Relaxed surfaces of WNiPt (Ama2)

Miller indices refer to the conventional cell with roughly a = 4.4 Å, b = 4.7 Å, c = 8.1 Å. A slab's termination, or an adsorbate's site, needn't be the most stable one. Unless it was free, the lattice is the bulk crystal's, which may come from another functional.

A (100) slab (8 Ni, 8 Pt and 8 W atoms), relaxed in r2SCAN:
24
Lattice="4.655 0 0 -2.3151 4.0384 0 0 0 30.0851" pbc="T T F"
Pt -0.369 2.039 7.334
Ni 1.98 0.739 7.438
W 2.027 3.412 7.48
W 0.508 0.772 9.521
Ni 2.742 2.102 9.553
Pt 0.442 3.483 9.58
Pt -0.428 1.986 11.742
Ni 1.927 0.694 11.756
W 1.963 3.294 11.767
W 0.475 0.731 13.945
Ni 2.717 2.045 13.938
Pt 0.412 3.448 13.954
Ni 1.917 0.664 16.147
Pt -0.447 1.966 16.131
W 1.942 3.263 16.14
W 0.459 0.697 18.318
Ni 2.697 2.021 18.329
Pt 0.404 3.422 18.343
Ni 1.88 0.615 20.532
Pt -0.462 1.922 20.505
W 1.922 3.214 20.564
W 0.388 0.583 22.605
Ni 2.683 1.953 22.647
Pt 0.388 3.345 22.751

A (010) slab (10 Ni, 10 Pt and 10 W atoms), relaxed in r2SCAN:
30
Lattice="4.3843 0 0 0 8.0555 0 0 0 24.819" pbc="T T F"
Pt 1.096 2.678 7.463
Ni 1.096 5.352 7.539
W 1.096 0.065 7.644
Pt 3.288 6.737 7.954
Ni 3.288 1.341 8.104
W 3.288 4.077 8.055
Ni 1.096 1.315 9.729
W 1.096 4.083 9.771
Pt 1.096 6.688 9.796
W 3.288 0.042 10.33
Pt 3.288 2.663 10.392
Ni 3.288 5.333 10.436
W 1.096 0.042 12.107
Pt 1.096 2.653 12.108
Ni 1.096 5.341 12.054
W 3.288 4.07 12.713
Pt 3.288 6.681 12.711
Ni 3.288 1.313 12.765
Ni 1.096 1.306 14.383
Pt 1.096 6.691 14.427
W 1.096 4.069 14.489
W 3.288 0.055 15.048
Pt 3.288 2.661 15.023
Ni 3.288 5.343 15.09
Ni 1.096 5.369 16.715
W 1.096 0.049 16.764
Pt 1.096 2.71 16.865
W 3.288 4.093 17.175
Ni 3.288 1.325 17.28
Pt 3.288 6.706 17.356

A (001) slab (8 Ni, 8 Pt and 8 W atoms), relaxed in r2SCAN with the first 8 atoms held:
24
Lattice="4.3843 0 0 0 4.6673 0 0 0 29.5158" pbc="T T F"
W 3.288 0.868 12.814
W 1.096 3.799 12.814
Ni 1.096 1.539 14.09
Ni 3.288 3.128 14.09
Pt 3.288 0.855 15.425
Pt 1.096 3.812 15.425
W 1.096 1.466 16.841
W 3.288 3.202 16.841
Pt 3.288 0.873 7.422
Pt 1.096 3.795 7.422
W 1.096 1.443 8.781
W 3.288 3.224 8.781
Ni 3.288 0.793 10.096
Ni 1.096 3.875 10.096
Pt 1.096 1.484 11.393
Pt 3.288 3.183 11.393
Ni 3.288 0.797 18.125
Ni 1.096 3.87 18.125
Pt 1.096 1.47 19.429
Pt 3.288 3.197 19.429
W 3.288 0.9 20.903
W 1.096 3.767 20.903
Ni 1.096 1.6 22.055
Ni 3.288 3.067 22.055

A (011) slab (8 Ni, 8 Pt and 8 W atoms), relaxed in r2SCAN with the first 8 atoms held:
24
Lattice="4.3843 0 0 0 4.655 0 0 0 29.6554" pbc="T T F"
Pt 3.288 0.393 12.729
W 1.096 1.925 12.91
Ni 3.288 2.693 14.131
Pt 1.096 4.191 14.209
W 3.288 0.455 15.447
Ni 1.096 1.896 15.506
Pt 3.288 2.709 16.767
W 1.096 4.24 16.949
W 3.288 0.498 7.514
Ni 1.096 1.797 7.562
Pt 3.288 2.742 8.642
W 1.096 4.269 8.853
Ni 3.288 0.372 10.081
Pt 1.096 1.874 10.204
W 3.288 2.795 11.42
Ni 1.096 4.232 11.46
Ni 3.288 0.347 18.192
Pt 1.096 1.846 18.24
W 3.288 2.763 19.495
Ni 1.096 4.203 19.537
Pt 3.288 0.375 20.859
W 1.096 1.876 20.955
Ni 3.288 2.736 22.029
Pt 1.096 4.09 22.187
